LaRuRhPt3 (Imma)

LaRuRhPt3 was built from LaRh2Pt3 (Cmmm; itself a constructed crystal) by replacing 50% of the Rh by Co in an ordered pattern, then replacing Co by Ru.

Structure relaxed by r2SCAN in our DFT code. Relaxed separately: the hybrid HSE06 (our DFT code), PBEsol (our DFT code) and the machine-learned potential SevenNet-l3i5.

Computing times, on virtual CPUs of a shared AMD EPYC server
Method | k-points | One run
r2SCAN (our DFT code) | 7×7×7 | 2.5 min on 1 CPU
PBEsol (our DFT code) | 7×7×7 | 1.8 min on 1 CPU
mBEEF (VASP) | 7×7×7 | not given
HSE06 (our DFT code) | 7×7×7 | 63 s on 16 CPUs
SevenNet-l3i5 | n/a | under 1 s on 1 CPU
One run is the wall time to compute the 12-atom cell from scratch, at fixed geometry with those k-points, plus any analysis of its bands, orbitals and charges, which differs between methods.

HSE06 tends to make a metal's bands too wide and its moments too large, so a GGA is often nearer to measurement. The density of states is a broadened average over interpolated bands, and can be 20% or more from the value at the Fermi level itself.

The crystal is orthorhombic (Imma). Its primitive cell in fractional coordinates:
a, b, c = 5.269, 6.953, 6.953 Å; α, β, γ = 85.86°, 112.27°, 112.27°
Ru 0 0 0.5
Ru 0 0.5 0
Rh 0.5 0.5 0
Rh 0.5 0 0.5
La 0 0 0
La 0.5 0.5 0.5
Pt 0.7608 0.25 0.25
Pt 0.2392 0.75 0.75
Pt 0.5 0.1706 0.8294
Pt 0 0.6706 0.3294
Pt 0.5 0.8294 0.1706
Pt 0 0.3294 0.6706

Property | r2SCAN | HSE06 | PBEsol | SevenNet-l3i5
Formation energy (eV/atom) | −0.565 | −0.601 | −0.475 | −0.542
Volume per atom (Å³) | 18.12 | 17.93 | 17.73 | 18.56
Bulk modulus (GPa) | 195 | n/a | 204 | 186
Density of states within 0.4 eV of E_F (states/eV per atom) | 0.87 | 0.54 | 0.93 | n/a
Shear modulus (GPa) | 80 | n/a | 86 | 61
Debye temperature from elasticity (K) | 301 | n/a | 312 | 265
Highest phonon at Γ (cm⁻¹) | n/a | n/a | 259 | 249

It has no band gap in r2SCAN, and the states at the Fermi level are mainly Ru d, Pt d and Rh d. It has none in HSE06 either.

At 0 K, PBEsol finds no imaginary vibration at the zone centre.